Relaxed surfaces of Ag2BeSiTe4 (I-4)

Miller indices refer to the conventional cell with roughly a = 6.3 Å, c = 11.6 Å. A slab's termination, or an adsorbate's site, needn't be the most stable one. Unless it was free, the lattice is the bulk crystal's, which may come from another functional.

A (101) slab (6 Ag, 3 Be, 3 Si and 12 Te atoms), relaxed in r2SCAN+rVV10 with the first 10 atoms held:
24
Lattice="6.2308 0 0 -3.1154 6.4861 0 0 0 29.9283" pbc="T T F"
Ag 0 5.988 11.798
Te -1.53 3.834 12.665
Be 0 1.997 13.165
Te 4.91 0.06 13.848
Si 3.115 4.492 14.531
Te 1.53 2.565 14.981
Ag 3.115 0.501 15.897
Te -1.795 5.022 16.629
Ag 0 2.995 17.263
Te 4.701 0.841 18.13
Te 1.597 0.29 7.295
Te -1.341 2.912 8.163
Be -0.337 5.065 8.414
Si 0.011 0.974 9.056
Te 1.637 5.451 9.651
Ag 3.264 3.309 10.321
Te 1.306 1.529 11.19
Be 3.127 5.499 18.61
Te 1.799 3.537 19.318
Si 3.162 1.51 20.025
Te -1.467 5.967 20.403
Ag -0.295 3.49 21.031
Ag -0.158 0.711 21.822
Te 3.95 2.129 22.354

A (110) slab (12 Ag, 6 Be, 6 Si and 24 Te atoms), relaxed in r2SCAN+rVV10:
48
Lattice="8.8116 0 0 0 11.3778 0 0 0 27.6174" pbc="T T F"
Te 6.004 1.689 7.275
Te 1.99 6.962 7.525
Ag 7.775 11.307 8.047
Te 8.497 4.226 8.792
Te 4.108 10.287 8.754
Si 2.379 8.595 9.332
Si 6.466 2.764 9.442
Be 1.533 5.789 9.465
Te 4.568 4.488 9.583
Te 0.133 9.786 9.833
Ag 6.172 9.045 9.949
Ag 2.039 3.429 9.975
Ag 0.013 5.443 11.328
Ag 4.469 11.11 11.35
Te 6.765 1.303 11.499
Te 2.417 7.083 11.466
Be 0.013 0.001 11.659
Te 2.089 1.292 11.73
Be 4.43 5.629 11.697
Te 6.465 6.993 11.764
Ag 6.688 2.873 13.743
Te 4.272 4.254 13.73
Te 8.608 10.033 13.744
Si 2.208 2.766 13.783
Si 6.604 8.455 13.834
Te 0.203 4.344 13.874
Ag 2.124 8.562 13.874
Te 4.539 9.943 13.887
Te 2.347 1.304 15.853
Te 6.723 6.981 15.888
Be 4.381 11.318 15.921
Be 8.799 5.69 15.958
Te 2.047 6.991 16.119
Te 6.395 1.394 16.151
Ag 4.343 5.421 16.268
Ag 8.799 11.132 16.29
Ag 6.773 9.118 17.643
Ag 2.639 3.356 17.669
Te 8.679 4.098 17.784
Te 4.244 10.177 18.034
Be 7.279 0.1 18.153
Si 2.345 8.452 18.175
Si 6.432 2.906 18.286
Te 0.315 9.915 18.825
Te 4.704 4.598 18.863
Ag 1.037 5.618 19.57
Te 6.821 1.273 20.093
Te 2.808 7.378 20.343

A (101) slab (12 Ag, 6 Be, 6 Si and 24 Te atoms), relaxed in r2SCAN+rVV10 with the first 22 atoms held:
48
Lattice="7.1955 0 0 -1.8001 11.233 0 0 0 30.7949" pbc="T T F"
Te 3.504 3.764 12.031
Te -0.993 9.381 12.031
Ag 0.9 3.024 12.665
Ag 3.598 8.64 12.665
Te -0.38 5.336 13.532
Te 2.318 10.952 13.532
Be 4.498 4.752 14.031
Be 0 10.368 14.031
Te 0.625 1.165 14.714
Te 3.323 6.781 14.714
Si 5.398 0.863 15.397
Si 0.9 6.48 15.397
Te 4.348 3.127 15.848
Te -0.15 8.743 15.848
Ag 1.8 2.592 16.764
Ag 4.498 8.208 16.764
Te 0.807 5.06 17.496
Te 3.504 10.676 17.496
Ag 5.398 4.32 18.13
Ag 0.9 9.936 18.13
Te 1.421 1.015 18.997
Te 4.118 6.631 18.997
Te 2.305 4.261 8.051
Te 4.993 9.68 8.082
Ag 4.153 2.427 8.887
Te 5.955 5.629 8.981
Te 1.425 11.031 8.965
Be 0.256 3.775 9.209
Be 3.024 9.285 9.286
Si -0.935 10.768 9.913
Si 3.645 5.252 9.968
Te -0.266 1.82 10.404
Te 2.411 7.41 10.51
Ag -0.227 6.841 11.246
Ag 4.288 1.173 11.292
Be 6.312 0.434 19.521
Be 1.839 6.035 19.563
Te 5.144 2.461 20.162
Te 0.565 8.055 20.166
Si 2.703 2.226 20.88
Si 5.351 7.65 20.965
Te 4.189 9.934 21.225
Te 1.787 4.502 21.421
Ag 6.257 4.42 21.706
Ag 1.449 9.98 21.852
Ag -1.116 11.069 22.621
Te 2.888 1.128 23.149
Te 5.186 6.501 23.075

A (102) slab (10 Ag, 5 Be, 5 Si and 20 Te atoms), relaxed in r2SCAN+rVV10 with the first 8 atoms held:
40
Lattice="6.2308 0 0 0 16.8743 0 0 0 23.1222" pbc="T T F"
Te 1.53 3.785 11.401
Ag 3.115 1.535 11.599
Si 3.115 5.754 11.599
Te 1.795 7.918 11.618
Be 3.115 9.972 11.599
Ag 3.115 14.191 11.599
Te 1.586 11.872 11.721
Te 1.321 16.314 11.655
Te 1.916 12.644 6.918
Te 1.224 8.637 7.07
Te 0.977 4.048 7.188
Te 1.526 16.401 7.55
Ag 2.595 2.084 8.044
Ag 2.293 6.274 8.018
Si 2.341 10.515 8.12
Be 2.837 14.502 8.114
Ag 0.405 12.063 9.206
Be 0.097 3.848 9.349
Te 4.811 14.308 9.383
Te 4.903 1.744 9.492
Te 4.58 5.673 9.532
Ag 0.062 7.826 9.466
Te 4.37 10.217 9.524
Si 6.199 16.464 9.509
Te 4.644 9.875 13.53
Ag 0.05 3.718 13.731
Te 4.451 5.782 13.742
Si 6.187 11.869 13.737
Te 4.886 14.069 13.718
Be 6.2 16.064 13.65
Te 4.837 1.283 13.754
Ag 0.351 7.805 13.999
Si 2.715 1.389 14.95
Ag 2.596 13.837 15.109
Be 2.632 5.574 15.265
Ag 2.497 9.422 15.262
Te 1.409 16.279 15.624
Te 1.099 11.748 15.913
Te 1.773 3.419 15.952
Te 1.467 7.17 16.416

A (121) slab (8 Ag, 4 Be, 4 Si and 16 Te atoms), relaxed in r2SCAN+rVV10 with the first 13 atoms held:
32
Lattice="7.1955 0 0 0.8976 11.3408 0 0 0 25.0028" pbc="T T F"
Te 7.714 8.883 10.88
Be 5.395 8.131 11.037
Te 6.202 1.81 11.514
Ag 3.598 0.856 11.713
Te 5.245 5.832 11.845
Ag 2.698 4.921 12.39
Te 4.221 9.58 12.613
Si 1.798 8.987 13.066
Te 2.318 2.464 13.586
Be 7.195 1.712 13.743
Te 1.704 6.731 14.221
Ag 6.295 5.777 14.42
Te 7.943 10.753 14.552
Te 5.821 0.007 6.808
Te 4.964 3.912 8.233
Si 5.076 10.611 8.359
Te 4.766 8.142 8.648
Be 2.994 2.965 9.113
Te 2.28 0.707 9.197
Ag 7.481 11.274 9.439
Ag 2.392 7.296 9.687
Te 1.479 4.669 9.791
Si 6.245 4.065 10.348
Ag 5.345 9.817 15.247
Te 6.079 3.116 15.371
Si 3.636 2.537 15.794
Be 3.48 6.305 15.896
Ag 2.767 10.726 16.192
Te 5.392 7.381 16.6
Ag 7.345 5.268 16.905
Te 3.951 0.509 17.24
Te 2.767 4.455 17.251
